Relaxed structures: I4/mmm CaO2(001) on Pca21 ZrO2(100)

5 cells of CaO2(001) on 2 of ZrO2(100), with [120] along [011]; the film is strained by −1.7% and −2.1% in the plane and +2.1% along its normal. The learned potential PET-MAD placed the film on the substrate, for up to three pairs of terminations. DFT then relaxed up to 6 Å on each side of the interface, with the rest of the substrate held and the rest of the film rigid, and the same atoms of each slab alone.

The strained slab of I4/mmm CaO2(001) alone (30 Ca and 60 O atoms), relaxed in r2SCAN+rVV10:
90
Lattice="5.0641 5.0854 0 -5.0641 5.0854 0 0 0 32" pbc="T T F"
O -0.008 2.109 6.781
O 3.03 3.126 6.781
O -4.06 4.143 6.781
O -1.021 5.16 6.782
O 2.017 6.177 6.781
Ca -2.034 3.125 7.585
Ca 1.005 4.143 7.586
Ca 4.043 5.16 7.585
Ca -3.047 6.177 7.586
Ca -0.008 7.194 7.585
O -0.008 2.108 8.289
O 3.031 3.125 8.29
O -4.059 4.142 8.289
O -1.021 5.16 8.29
O 2.018 6.176 8.289
O -2.036 3.132 10.179
O 1.002 4.149 10.179
O 4.041 5.167 10.179
O -3.05 6.184 10.179
O -0.01 7.201 10.178
Ca -0.01 2.114 10.916
Ca 3.028 3.131 10.914
Ca -4.061 4.148 10.915
Ca -1.023 5.165 10.913
Ca 2.015 6.182 10.915
O -2.035 3.13 11.676
O 1.003 4.147 11.676
O 4.042 5.164 11.676
O -3.048 6.181 11.676
O -0.01 7.198 11.676
O -0.008 2.113 13.551
O 3.031 3.13 13.551
O -4.059 4.147 13.551
O -1.021 5.164 13.551
O 2.018 6.181 13.551
Ca -2.035 3.131 14.306
Ca 1.004 4.148 14.306
Ca 4.042 5.165 14.306
Ca -3.047 6.182 14.306
Ca -0.009 7.199 14.306
O -0.009 2.113 15.062
O 3.029 3.13 15.062
O -4.061 4.147 15.062
O -1.022 5.164 15.062
O 2.016 6.181 15.062
O -2.034 3.13 16.937
O 1.005 4.147 16.937
O 4.043 5.164 16.937
O -3.046 6.181 16.937
O -0.008 7.199 16.937
Ca -0.009 2.114 17.692
Ca 3.029 3.131 17.692
Ca -4.06 4.148 17.692
Ca -1.022 5.165 17.692
Ca 2.017 6.182 17.692
O -2.035 3.13 18.448
O 1.003 4.147 18.448
O 4.042 5.164 18.448
O -3.048 6.181 18.448
O -0.01 7.198 18.448
O -0.008 2.113 20.323
O 3.031 3.13 20.323
O -4.059 4.147 20.323
O -1.021 5.164 20.323
O 2.018 6.181 20.323
Ca -2.031 3.132 21.061
Ca 1.008 4.149 21.061
Ca 4.046 5.167 21.061
Ca -3.044 6.184 21.061
Ca -0.005 7.201 21.061
O -0.006 2.117 21.827
O 3.033 3.134 21.827
O -4.057 4.151 21.827
O -1.018 5.168 21.827
O 2.02 6.185 21.827
O -2.034 3.123 23.735
O 1.005 4.14 23.735
O 4.043 5.157 23.735
O -3.046 6.174 23.735
O -0.008 7.191 23.735
Ca -0.009 2.107 24.428
Ca 3.03 3.124 24.428
Ca -4.06 4.141 24.428
Ca -1.022 5.159 24.428
Ca 2.017 6.176 24.428
O -2.037 3.122 25.249
O 1.002 4.139 25.249
O 4.04 5.156 25.249
O -3.049 6.173 25.249
O -0.011 7.19 25.249
